Relaxed crystal structures

LiV3O6 (R3), relaxed in r2SCAN:
{"group": "R3", "cell": {"a": 4.927, "c": 13.618}, "sites": [["V", "3a", 0, 0, 0.149], ["V", "3a", 0, 0, 0.3493], ["V", "3a", 0, 0, 0.6475], ["Li", "3a", 0, 0, 0.861], ["O", "9b", 0.2814, -0.0339, 0.2468], ["O", "9b", 0.6709, -0.0078, 0.7412]]}
